Relaxed structures from a DFT study of CH adsorbed on Ru(0001) precovered with 11.8 O per nm²

They can include metastable forms and reference structures, such as a clean host or a free molecule. Learned potentials proposed many of the starting structures, and made any amorphous part.

A slab (CHO12Ru64), relaxed in rev-vdW-DF2 with the first 32 atoms held:
78
Lattice="10.8425 0 0 -5.4212 9.3898 0 0 0 22.5" pbc="T T F"
Ru 0 1.565 6
Ru 2.711 1.565 6
Ru 5.421 1.565 6
Ru 8.132 1.565 6
Ru -1.355 3.912 6
Ru 1.355 3.912 6
Ru 4.066 3.912 6
Ru 6.777 3.912 6
Ru -2.711 6.26 6
Ru 0 6.26 6
Ru 2.711 6.26 6
Ru 5.421 6.26 6
Ru -4.066 8.607 6
Ru -1.355 8.607 6
Ru 1.355 8.607 6
Ru 4.066 8.607 6
Ru 1.355 0.783 8.138
Ru 4.066 0.783 8.138
Ru 6.777 0.783 8.138
Ru 9.487 0.783 8.138
Ru 0 3.13 8.138
Ru 2.711 3.13 8.138
Ru 5.421 3.13 8.138
Ru 8.132 3.13 8.138
Ru -1.355 5.477 8.138
Ru 1.355 5.477 8.138
Ru 4.066 5.477 8.138
Ru 6.777 5.477 8.138
Ru -2.711 7.825 8.138
Ru 0 7.825 8.138
Ru 2.711 7.825 8.138
Ru 5.421 7.825 8.138
Ru 0.015 1.557 10.244
Ru 2.687 1.56 10.246
Ru -4.073 8.63 10.246
Ru 5.435 1.558 10.256
Ru 8.109 1.561 10.258
Ru -1.363 3.934 10.258
Ru 1.349 3.915 10.307
Ru 4.059 3.931 10.255
Ru 6.771 3.916 10.293
Ru -2.697 6.252 10.256
Ru -0.015 6.258 10.252
Ru 2.72 6.255 10.251
Ru 5.402 6.256 10.255
Ru -1.365 8.613 10.307
Ru 1.349 8.621 10.252
Ru 4.061 8.611 10.307
Ru 4.069 0.762 12.418
Ru 9.485 0.76 12.419
Ru 0.018 3.143 12.42
Ru 2.691 3.148 12.421
Ru 1.357 5.456 12.426
Ru -2.691 7.832 12.418
Ru -0.021 7.837 12.426
Ru 2.73 7.835 12.426
Ru 5.396 7.833 12.42
Ru 1.349 0.786 12.451
Ru 6.773 0.763 12.473
Ru 5.417 3.127 12.517
Ru 8.134 3.129 12.514
Ru -1.341 5.49 12.473
Ru 4.045 5.489 12.476
Ru 6.777 5.482 12.517
O 2.715 1.567 13.645
O -4.066 8.602 13.645
O 5.387 1.492 13.698
O 8.164 1.491 13.693
O -0.007 1.569 13.654
O -1.275 3.922 13.693
O 3.987 3.921 13.697
C 6.776 3.913 13.734
O -2.664 6.326 13.698
O 0.023 6.273 13.662
O 2.688 6.273 13.67
O 5.375 6.324 13.697
O 1.355 8.581 13.662
H 6.778 3.912 14.833

A slab (CHO12Ru64), relaxed in rev-vdW-DF2 with the first 32 atoms held:
78
Lattice="10.8425 0 0 -5.4212 9.3898 0 0 0 22.5" pbc="T T F"
Ru 0 1.565 6
Ru 2.711 1.565 6
Ru 5.421 1.565 6
Ru 8.132 1.565 6
Ru -1.355 3.912 6
Ru 1.355 3.912 6
Ru 4.066 3.912 6
Ru 6.777 3.912 6
Ru -2.711 6.26 6
Ru 0 6.26 6
Ru 2.711 6.26 6
Ru 5.421 6.26 6
Ru -4.066 8.607 6
Ru -1.355 8.607 6
Ru 1.355 8.607 6
Ru 4.066 8.607 6
Ru 1.355 0.783 8.138
Ru 4.066 0.783 8.138
Ru 6.777 0.783 8.138
Ru 9.487 0.783 8.138
Ru 0 3.13 8.138
Ru 2.711 3.13 8.138
Ru 5.421 3.13 8.138
Ru 8.132 3.13 8.138
Ru -1.355 5.477 8.138
Ru 1.355 5.477 8.138
Ru 4.066 5.477 8.138
Ru 6.777 5.477 8.138
Ru -2.711 7.825 8.138
Ru 0 7.825 8.138
Ru 2.711 7.825 8.138
Ru 5.421 7.825 8.138
Ru -0.025 1.562 10.245
Ru 8.136 1.55 10.232
Ru -2.712 6.257 10.249
Ru 4.06 8.627 10.248
Ru 2.721 1.567 10.269
Ru 5.41 1.563 10.267
Ru -1.362 3.926 10.301
Ru 1.354 3.922 10.269
Ru 4.056 3.923 10.265
Ru 6.767 3.924 10.283
Ru 0.005 6.255 10.251
Ru 2.701 6.256 10.27
Ru 5.415 6.255 10.266
Ru -4.076 8.611 10.305
Ru -1.361 8.621 10.252
Ru 1.35 8.615 10.31
Ru 1.351 0.756 12.413
Ru 6.785 0.764 12.423
Ru -0.023 3.141 12.416
Ru 8.149 3.131 12.428
Ru -1.367 5.455 12.435
Ru -2.731 7.84 12.426
Ru 0.019 7.835 12.429
Ru 2.683 7.84 12.42
Ru 5.44 7.843 12.416
Ru 4.065 0.752 12.466
Ru 9.48 0.786 12.461
Ru 2.716 3.129 12.51
Ru 5.425 3.144 12.514
Ru 1.323 5.493 12.468
Ru 4.066 5.47 12.51
Ru 6.802 5.488 12.472
O 0.006 1.567 13.65
O 2.678 1.493 13.675
O 5.453 1.496 13.682
O 8.13 1.561 13.683
O 1.279 3.923 13.681
C 6.858 3.92 13.694
O -2.693 6.289 13.681
O -0.028 6.269 13.671
O 2.664 6.319 13.676
O 5.462 6.326 13.685
O -1.348 8.58 13.671
O 4.058 8.598 13.656
O 4.064 3.914 13.752
H 6.84 3.94 14.792

A slab (CHO12Ru64), relaxed in rev-vdW-DF2 with the first 32 atoms held:
78
Lattice="10.8425 0 0 -5.4212 9.3898 0 0 0 22.5" pbc="T T F"
Ru 0 1.565 6
Ru 2.711 1.565 6
Ru 5.421 1.565 6
Ru 8.132 1.565 6
Ru -1.355 3.912 6
Ru 1.355 3.912 6
Ru 4.066 3.912 6
Ru 6.777 3.912 6
Ru -2.711 6.26 6
Ru 0 6.26 6
Ru 2.711 6.26 6
Ru 5.421 6.26 6
Ru -4.066 8.607 6
Ru -1.355 8.607 6
Ru 1.355 8.607 6
Ru 4.066 8.607 6
Ru 1.355 0.783 8.138
Ru 4.066 0.783 8.138
Ru 6.777 0.783 8.138
Ru 9.487 0.783 8.138
Ru 0 3.13 8.138
Ru 2.711 3.13 8.138
Ru 5.421 3.13 8.138
Ru 8.132 3.13 8.138
Ru -1.355 5.477 8.138
Ru 1.355 5.477 8.138
Ru 4.066 5.477 8.138
Ru 6.777 5.477 8.138
Ru -2.711 7.825 8.138
Ru 0 7.825 8.138
Ru 2.711 7.825 8.138
Ru 5.421 7.825 8.138
Ru 1.324 3.93 10.236
Ru 6.798 3.923 10.211
Ru 5.431 6.262 10.248
Ru -4.063 8.598 10.248
Ru -1.354 8.584 10.211
Ru -0.009 1.588 10.262
Ru 2.713 1.568 10.283
Ru 5.412 1.57 10.277
Ru 8.133 1.588 10.264
Ru -1.36 3.897 10.27
Ru 4.064 3.909 10.283
Ru -2.729 6.271 10.317
Ru 0.011 6.272 10.27
Ru 2.686 6.256 10.262
Ru 1.336 8.595 10.264
Ru 4.066 8.607 10.297
Ru 1.351 0.787 12.409
Ru 6.776 0.783 12.403
Ru 4.064 0.869 12.448
Ru 2.789 3.085 12.448
Ru 5.346 3.089 12.448
Ru -1.391 5.498 12.418
Ru 4.06 5.479 12.409
Ru 6.77 5.458 12.417
Ru -2.697 7.84 12.417
Ru 9.489 0.804 12.491
Ru 0.029 3.117 12.493
Ru 8.09 3.141 12.477
Ru 1.381 5.458 12.493
Ru 2.693 7.813 12.491
Ru 5.463 7.801 12.465
Ru -0.031 7.855 12.477
O 0.061 1.554 13.703
O 8.063 1.572 13.682
O 1.446 3.86 13.688
O 6.699 3.909 13.676
O -1.39 3.97 13.667
O 2.751 6.212 13.703
O 5.446 6.202 13.667
O -0.067 6.261 13.667
O -4.003 8.615 13.667
O 4.085 8.596 13.656
O -1.391 8.676 13.677
O 1.314 8.663 13.682
C 4.068 2.346 13.807
H 4.069 2.346 14.905
